Relaxed structures: P42/mnm IrO2(110) on Fm-3m NdTe(100)

2 cells of IrO2(110) on 2 of NdTe(100), with [1-10] along [001]; the film is strained by +0.3% and +0.3% in the plane and +0.0% along its normal. The learned potential PET-MAD placed the film on the substrate, for up to three pairs of terminations. DFT then relaxed up to 6 Å on each side of the interface, with the rest of the substrate held and the rest of the film rigid, and the same atoms of each slab alone.

The interface (16 Ir, 8 Nd, 32 O and 8 Te atoms), relaxed in r2SCAN+rVV10:
64
Lattice="4.4823 4.4823 0 -4.4823 4.4823 0 0 0 38.4" pbc="T T F"
Te -4.478 4.481 6.945
Te 0.004 4.481 6.945
Nd -2.237 2.242 7.399
Nd -2.237 6.724 7.399
Nd 0 4.479 10.312
Nd 0 8.961 10.312
Te -2.24 6.72 10.492
Te 2.242 6.72 10.492
Te 0.011 4.491 13.569
Te -0.004 8.959 13.57
Nd -2.229 2.252 13.811
Nd -2.247 6.716 13.812
Te 2.17 2.172 16.835
Te -2.142 2.341 16.832
Nd 4.443 4.444 18.209
Nd 0.07 4.555 18.214
O 2.259 4.503 19.364
O 0.018 6.744 19.364
O 0.249 0.251 20.523
O 1.958 1.96 20.534
O -1.919 2.565 20.532
O -0.209 4.275 20.53
Ir 0.02 2.263 20.573
Ir -2.222 4.504 20.572
Ir 3.319 3.321 20.673
Ir 1.203 5.687 20.674
O 2.262 4.505 21.885
O 0.021 6.746 21.885
O 0.021 2.264 22.659
O -2.22 4.505 22.659
Ir 1.139 1.141 23.847
O 2.522 2.524 23.843
Ir -1.098 3.386 23.847
O 4.239 4.242 23.849
Ir 2.261 4.505 23.844
O 0.283 4.769 23.85
O 2.002 6.486 23.842
Ir 0.021 6.747 23.844
O 0.019 2.262 25.053
O -2.222 4.503 25.053
O 2.263 4.508 25.799
O 0.022 6.749 25.799
O 0.281 0.286 27.039
O 2.001 2.005 27.005
Ir 0.022 2.268 27.019
O -1.96 2.527 27.039
Ir 3.383 3.386 27.017
O -0.24 4.246 27.005
Ir -2.219 4.51 27.019
Ir 1.142 5.627 27.017
O 2.238 4.483 28.212
O -0.003 6.724 28.212
O 0.046 2.298 28.962
O -2.195 4.539 28.962
Ir 2.294 4.547 30.127
Ir 0.053 6.788 30.127
Ir 1.174 1.183 30.212
Ir -1.067 3.425 30.212
O 4.267 4.277 30.239
O 2.026 6.518 30.239
O 2.563 2.572 30.257
O 0.321 4.813 30.257
O 0.047 2.297 31.354
O -2.195 4.538 31.354

The strained slab of P42/mnm IrO2(110) alone (16 Ir and 32 O atoms), relaxed in r2SCAN+rVV10:
48
Lattice="4.4823 4.4823 0 -4.4823 4.4823 0 0 0 25.6" pbc="T T F"
O 2.274 4.519 6.874
O 0.033 6.76 6.873
O 0.298 0.301 8.019
O 2.009 2.013 8.02
O -1.943 2.542 8.019
Ir 3.395 3.398 8.034
O -0.232 4.254 8.02
Ir 1.154 5.64 8.035
Ir 0.034 2.278 8.116
Ir -2.208 4.519 8.116
O 2.27 4.515 9.262
O 0.029 6.756 9.262
O 0.017 2.26 10.022
O -2.225 4.501 10.022
Ir 1.142 1.144 11.221
O 2.526 2.529 11.207
Ir -1.099 3.385 11.221
O 4.24 4.242 11.213
Ir 2.263 4.507 11.208
O 0.285 4.77 11.207
O 1.999 6.484 11.213
Ir 0.021 6.748 11.208
O 0.019 2.262 12.427
O -2.222 4.503 12.427
O 2.263 4.508 13.174
O 0.022 6.749 13.174
O 0.281 0.285 14.413
O 2 2.004 14.38
Ir 0.022 2.268 14.393
O -1.96 2.526 14.413
Ir 3.383 3.386 14.391
O -0.241 4.245 14.38
Ir -2.219 4.509 14.393
Ir 1.141 5.627 14.391
O 2.238 4.482 15.586
O -0.003 6.723 15.586
O 0.046 2.297 16.336
O -2.195 4.538 16.336
Ir 2.294 4.546 17.502
Ir 0.053 6.788 17.502
Ir 1.174 1.183 17.586
O 2.562 2.572 17.631
Ir -1.067 3.424 17.586
O 4.267 4.276 17.614
O 0.321 4.813 17.631
O 2.026 6.517 17.614
O 0.046 2.297 18.728
O -2.195 4.538 18.728
